Relaxed surfaces of CaSn4Te5 (P4/mmm)

Miller indices refer to the conventional cell with roughly a = 6.3 Å, c = 31.7 Å. A slab's termination, or an adsorbate's site, needn't be the most stable one. Unless it was free, the lattice is the bulk crystal's, which may come from another functional.

A (001) slab (4 Ca, 16 Sn and 20 Te atoms), relaxed in r2SCAN+rVV10 with the first 24 atoms held:
40
Lattice="6.344 0 0 0 6.344 0 0 0 43.5978" pbc="T T F"
Ca 0 0 13.871
Te 3.172 0 13.852
Te 0 3.172 13.852
Sn 3.172 3.172 13.853
Te 0 0 17.036
Sn 3.172 0 17.026
Sn 0 3.172 17.026
Te 3.172 3.172 17.025
Ca 0 0 20.208
Te 3.172 0 20.203
Te 0 3.172 20.203
Sn 3.172 3.172 20.204
Te 0 0 23.377
Sn 3.172 0 23.377
Sn 0 3.172 23.377
Te 3.172 3.172 23.377
Ca 0 0 26.546
Te 3.172 0 26.552
Te 0 3.172 26.552
Sn 3.172 3.172 26.551
Te 0 0 29.718
Sn 3.172 0 29.728
Sn 0 3.172 29.728
Te 3.172 3.172 29.729
Te 3.172 0 7.543
Te 0 3.172 7.543
Sn 0 0 7.692
Sn 3.172 3.172 7.678
Sn 3.172 0 10.55
Sn 0 3.172 10.55
Te 0 0 10.647
Te 3.172 3.172 10.639
Te 3.172 0 32.924
Te 0 3.172 32.924
Ca 0 0 32.967
Sn 3.172 3.172 33.058
Sn 3.172 0 35.894
Sn 0 3.172 35.894
Te 3.172 3.172 36.02
Te 0 0 36.096

A (112) slab (12 Ca, 48 Sn and 60 Te atoms), relaxed in r2SCAN+rVV10 with the first 44 atoms held:
120
Lattice="8.9718 0 0 0 32.9782 0 0 0 27.9701" pbc="T T F"
Sn 2.243 13.438 11.827
Sn 6.729 13.438 11.827
Te 2.243 29.927 11.827
Te 6.729 29.927 11.827
Te 0 6.726 12.26
Te 4.486 6.716 12.257
Sn 0 23.213 12.259
Ca 4.486 23.196 12.254
Te 2.243 16.493 12.69
Te 6.729 16.493 12.69
Sn 2.243 32.971 12.687
Sn 6.729 32.971 12.687
Ca 0 9.779 13.123
Sn 4.486 9.774 13.122
Te 0 26.28 13.126
Te 4.486 26.26 13.121
Te 2.243 3.052 13.552
Te 6.729 3.052 13.552
Sn 2.243 19.549 13.554
Sn 6.729 19.549 13.554
Te 0 12.828 13.985
Te 4.486 12.828 13.985
Sn 0 29.317 13.985
Sn 4.486 29.317 13.985
Sn 2.243 6.106 14.416
Sn 6.729 6.106 14.416
Te 2.243 22.604 14.418
Te 6.729 22.604 14.418
Ca 0 15.877 14.847
Sn 4.486 15.882 14.848
Te 0 32.354 14.844
Te 4.486 32.374 14.849
Te 2.243 9.163 15.28
Te 6.729 9.163 15.28
Sn 2.243 25.663 15.283
Sn 6.729 25.663 15.283
Sn 0 2.443 15.711
Ca 4.486 2.46 15.716
Te 0 18.93 15.71
Te 4.486 18.94 15.713
Sn 2.243 12.218 16.143
Sn 6.729 12.218 16.143
Te 2.243 28.707 16.143
Te 6.729 28.707 16.143
Te 2.246 31.121 7.573
Te 4.47 8.044 7.845
Te 0.012 7.832 7.893
Sn 2.163 14.694 7.899
Sn 4.534 24.67 8.127
Te 6.734 17.509 8.345
Te 2.228 17.573 8.262
Sn 2.206 1.056 8.418
Ca 8.95 24.555 8.359
Sn 6.723 1.418 8.563
Sn 0.086 10.559 8.805
Te 0.017 27.474 8.757
Te 4.484 27.489 8.758
Ca 4.472 10.846 9.016
Sn 6.745 20.246 9.059
Te 6.702 4.185 9.205
Te 2.273 4.27 9.18
Sn 2.241 20.403 9.229
Te 4.457 13.917 9.581
Sn 0.223 30.481 9.592
Sn 4.257 30.586 9.637
Sn 2.296 7.211 9.744
Sn 6.646 7.38 9.707
Te 8.967 14.034 9.7
Te 2.386 23.805 9.95
Te 6.611 23.873 10.033
Sn 8.891 16.985 10.279
Te 4.441 0.637 10.403
Te 0.008 0.651 10.428
Ca 4.482 16.995 10.444
Te 6.866 10.354 10.839
Sn 2.264 26.899 10.791
Sn 6.726 27.006 10.804
Te 2.171 10.374 10.941
Sn 4.396 3.861 11.112
Te 0.011 20.187 11.144
Te 4.511 20.167 11.119
Ca 0.025 3.755 11.339
Ca 0.025 21.901 16.631
Te 0.011 5.468 16.826
Te 4.511 5.489 16.851
Sn 4.396 21.795 16.858
Te 2.171 15.282 17.029
Te 6.866 15.302 17.131
Sn 6.726 31.628 17.166
Sn 2.264 31.735 17.179
Ca 4.482 8.66 17.526
Te 0.008 25.005 17.542
Te 4.441 25.019 17.567
Sn 8.891 8.671 17.692
Te 6.611 1.783 17.937
Te 2.386 1.851 18.02
Sn 2.296 18.445 18.226
Te 8.967 11.622 18.27
Sn 6.646 18.276 18.263
Sn 4.257 28.048 18.334
Te 4.457 11.739 18.389
Sn 0.223 28.153 18.378
Sn 2.241 5.253 18.741
Te 2.273 21.385 18.79
Te 6.702 21.47 18.765
Sn 6.745 5.41 18.911
Ca 4.472 14.81 18.954
Sn 0.086 15.097 19.165
Te 4.484 31.145 19.212
Te 0.017 31.16 19.214
Sn 6.723 24.238 19.407
Ca 8.95 1.1 19.611
Te 6.734 8.147 19.625
Sn 2.206 24.6 19.552
Te 2.228 8.083 19.708
Sn 4.534 0.986 19.843
Sn 2.163 10.962 20.071
Te 4.47 17.612 20.125
Te 0.012 17.824 20.077
Te 2.246 27.513 20.397

A (001) slab (4 Ca, 16 Sn and 20 Te atoms), relaxed in r2SCAN+rVV10 with the first 24 atoms held:
40
Lattice="6.344 0 0 0 6.344 0 0 0 43.5878" pbc="T T F"
Te 0 0 13.859
Sn 3.172 0 13.873
Sn 0 3.172 13.873
Te 3.172 3.172 13.88
Sn 0 0 17.036
Te 3.172 0 17.036
Te 0 3.172 17.036
Sn 3.172 3.172 17.036
Te 0 0 20.213
Sn 3.172 0 20.199
Sn 0 3.172 20.199
Te 3.172 3.172 20.193
Ca 0 0 23.398
Te 3.172 0 23.378
Te 0 3.172 23.378
Sn 3.172 3.172 23.38
Te 0 0 26.562
Sn 3.172 0 26.553
Sn 0 3.172 26.553
Te 3.172 3.172 26.552
Ca 0 0 29.734
Te 3.172 0 29.729
Te 0 3.172 29.729
Sn 3.172 3.172 29.73
Te 0 0 7.473
Te 3.172 3.172 7.584
Sn 3.172 0 7.694
Sn 0 3.172 7.694
Sn 3.172 3.172 10.546
Ca 0 0 10.593
Te 3.172 0 10.666
Te 0 3.172 10.666
Te 0 0 32.901
Sn 3.172 0 33.032
Sn 0 3.172 33.032
Te 3.172 3.172 32.982
Sn 3.172 3.172 35.928
Ca 0 0 35.962
Te 3.172 0 36.106
Te 0 3.172 36.106

A (201) slab (16 Ca, 64 Sn and 80 Te atoms), relaxed in r2SCAN+rVV10 with the first 56 atoms held:
160
Lattice="6.344 0 0 0 63.7849 0 0 0 27.3312" pbc="T T F"
Sn 0 9.154 11.613
Te 3.172 9.153 11.613
Sn 3.172 41.046 11.613
Te 0 41.056 11.614
Te 0 12.314 11.929
Sn 3.172 12.315 11.929
Ca 0 44.212 11.929
Te 3.172 44.207 11.929
Sn 0 15.473 12.244
Te 3.172 15.473 12.244
Te 0 47.365 12.244
Sn 3.172 47.365 12.244
Te 0 18.632 12.56
Sn 3.172 18.631 12.56
Ca 0 50.519 12.56
Te 3.172 50.524 12.56
Sn 0 21.792 12.876
Te 3.172 21.793 12.876
Te 0 53.675 12.875
Sn 3.172 53.685 12.876
Sn 3.172 24.95 13.192
Te 0 24.951 13.192
Ca 0 56.824 13.19
Te 3.172 56.843 13.192
Sn 0 28.114 13.508
Te 3.172 28.121 13.509
Te 0 59.993 13.507
Sn 3.172 60.007 13.508
Te 0 31.261 13.823
Sn 3.172 31.261 13.823
Sn 0 63.154 13.823
Te 3.172 63.154 13.823
Te 0 2.53 14.139
Sn 3.172 2.516 14.137
Sn 0 34.409 14.137
Te 3.172 34.402 14.137
Ca 0 5.699 14.455
Te 3.172 5.68 14.453
Te 0 37.572 14.453
Sn 3.172 37.573 14.453
Te 0 8.848 14.77
Sn 3.172 8.838 14.769
Sn 0 40.731 14.769
Te 3.172 40.73 14.769
Ca 0 12.004 15.086
Te 3.172 11.999 15.085
Te 0 43.891 15.085
Sn 3.172 43.892 15.085
Te 0 15.158 15.401
Sn 3.172 15.158 15.401
Sn 0 47.05 15.401
Te 3.172 47.05 15.401
Ca 0 18.311 15.716
Te 3.172 18.316 15.716
Te 0 50.209 15.716
Sn 3.172 50.208 15.716
Te 0 31.895 7.502
Te 3.172 63.768 7.504
Sn 0 0.202 7.643
Sn 3.172 32.055 7.666
Te 0 3.178 7.784
Te 3.172 34.983 7.773
Sn 3.172 2.929 7.908
Sn 0 34.886 7.941
Te 3.172 6.358 8.06
Te 0 38.276 8.115
Ca 0 6.384 8.266
Sn 3.172 38.377 8.325
Te 0 9.49 8.539
Sn 0 41.224 8.645
Te 3.172 41.375 8.588
Sn 3.172 9.412 8.685
Te 3.172 12.66 8.83
Te 0 44.565 8.818
Ca 0 12.636 8.899
Sn 3.172 44.589 8.99
Te 0 15.779 9.169
Te 3.172 47.675 9.232
Sn 3.172 15.699 9.311
Sn 0 47.533 9.283
Te 0 50.851 9.447
Ca 0 18.92 9.529
Te 3.172 18.951 9.463
Sn 3.172 50.811 9.614
Te 0 22.065 9.83
Sn 0 53.815 9.942
Te 3.172 53.966 9.897
Sn 3.172 21.984 9.966
Te 3.172 25.253 10.116
Te 0 57.145 10.074
Ca 0 25.199 10.164
Sn 3.172 57.057 10.251
Sn 0 31.465 10.391
Sn 3.172 63.315 10.422
Te 0 28.352 10.458
Te 3.172 60.284 10.497
Te 0 63.526 10.522
Sn 3.172 28.272 10.577
Te 3.172 31.587 10.579
Sn 0 60.057 10.561
Sn 0 2.814 10.817
Sn 3.172 34.69 10.755
Te 3.172 2.853 10.857
Te 0 34.744 10.885
Sn 3.172 5.924 11.029
Ca 0 37.899 11.211
Te 3.172 37.896 11.241
Te 0 6.017 11.293
Te 0 21.467 16.149
Te 3.172 53.341 16.165
Sn 0 53.418 16.292
Sn 3.172 21.5 16.37
Ca 0 24.642 16.446
Te 0 56.5 16.364
Te 3.172 24.649 16.458
Sn 3.172 56.579 16.562
Te 0 27.801 16.74
Sn 0 31.033 16.771
Te 3.172 30.979 16.842
Te 3.172 59.654 16.796
Te 0 62.863 16.821
Sn 3.172 63.015 16.762
Sn 3.172 27.84 16.947
Sn 0 59.763 16.987
Te 3.172 2.252 17.138
Sn 0 2.352 17.078
Sn 3.172 34.083 17.056
Te 0 34.166 17.162
Sn 3.172 5.477 17.384
Ca 0 37.31 17.478
Te 3.172 37.278 17.54
Te 0 5.393 17.577
Sn 0 8.532 17.705
Sn 3.172 40.374 17.688
Te 3.172 8.549 17.784
Te 0 40.436 17.851
Sn 3.172 11.749 18.035
Ca 0 43.586 18.119
Te 0 11.684 18.207
Te 3.172 43.577 18.191
Sn 0 14.725 18.329
Sn 3.172 46.647 18.313
Te 3.172 14.835 18.405
Te 0 46.722 18.479
Sn 3.172 18.048 18.675
Ca 0 49.878 18.746
Te 0 17.99 18.85
Te 3.172 49.87 18.853
Sn 3.172 52.885 19.041
Sn 0 20.941 19.053
Te 3.172 21.113 19.246
Te 0 53.028 19.267
Sn 3.172 24.56 19.434
Ca 0 56.26 19.413
Te 0 24.435 19.574
Te 3.172 56.235 19.606
Sn 0 27.31 19.663
Sn 3.172 59.196 19.692
Te 3.172 27.524 19.834
Te 0 59.346 19.866

A (101) slab (8 Ca, 32 Sn and 40 Te atoms), relaxed in r2SCAN+rVV10 with the first 28 atoms held:
80
Lattice="6.344 0 0 0 32.3622 0 0 0 27.4641" pbc="T T F"
Sn 0 8.71 11.866
Te 3.172 8.709 11.866
Ca 0 24.881 11.864
Te 3.172 24.899 11.868
Te 0 11.825 12.489
Sn 3.172 11.825 12.489
Te 0 28.003 12.488
Sn 3.172 28.017 12.491
Sn 0 14.937 13.111
Te 3.172 14.937 13.111
Sn 0 31.119 13.111
Te 3.172 31.119 13.111
Te 0 1.872 13.734
Sn 3.172 1.858 13.731
Sn 3.172 18.05 13.733
Te 0 18.05 13.733
Ca 0 4.994 14.358
Te 3.172 4.976 14.354
Sn 0 21.165 14.356
Te 3.172 21.166 14.356
Te 0 8.098 14.978
Sn 3.172 8.088 14.976
Te 0 24.278 14.978
Sn 3.172 24.276 14.978
Ca 0 11.208 15.6
Te 3.172 11.203 15.599
Sn 0 27.395 15.601
Te 3.172 27.402 15.603
Te 0 3.213 7.46
Sn 3.172 3.3 7.645
Te 3.172 6.231 8.054
Te 3.172 22.433 8.123
Ca 0 6.226 8.254
Sn 0 22.655 8.262
Te 0 9.353 8.834
Te 0 25.496 8.767
Sn 3.172 25.329 8.917
Sn 3.172 9.441 9.027
Te 3.172 12.446 9.407
Ca 0 12.424 9.501
Te 3.172 28.619 9.504
Sn 0 28.729 9.608
Te 0 15.527 10.089
Te 0 31.71 10.124
Sn 3.172 31.533 10.184
Sn 0 2.575 10.284
Sn 3.172 15.554 10.257
Te 3.172 2.546 10.476
Ca 0 18.592 10.728
Te 3.172 18.655 10.666
Sn 3.172 21.78 10.966
Sn 3.172 5.561 11.053
Te 0 21.759 11.069
Te 0 5.611 11.255
Te 0 14.321 16.309
Te 0 30.427 16.283
Sn 3.172 30.594 16.424
Sn 3.172 14.335 16.474
Te 3.172 1.281 16.686
Sn 0 1.502 16.658
Te 3.172 17.389 16.881
Ca 0 17.457 16.929
Sn 3.172 4.402 17.245
Te 0 20.612 17.312
Sn 3.172 20.755 17.27
Te 0 4.349 17.421
Sn 0 7.684 17.923
Te 3.172 7.489 17.965
Ca 0 23.65 17.955
Te 3.172 23.673 18.034
Sn 3.172 10.478 18.465
Sn 3.172 27.013 18.543
Te 0 10.531 18.661
Te 0 26.783 18.66
Sn 0 29.696 19.118
Sn 0 13.982 19.27
Te 3.172 29.889 19.288
Te 3.172 13.764 19.394
Sn 3.172 16.681 19.759
Te 0 16.791 19.962
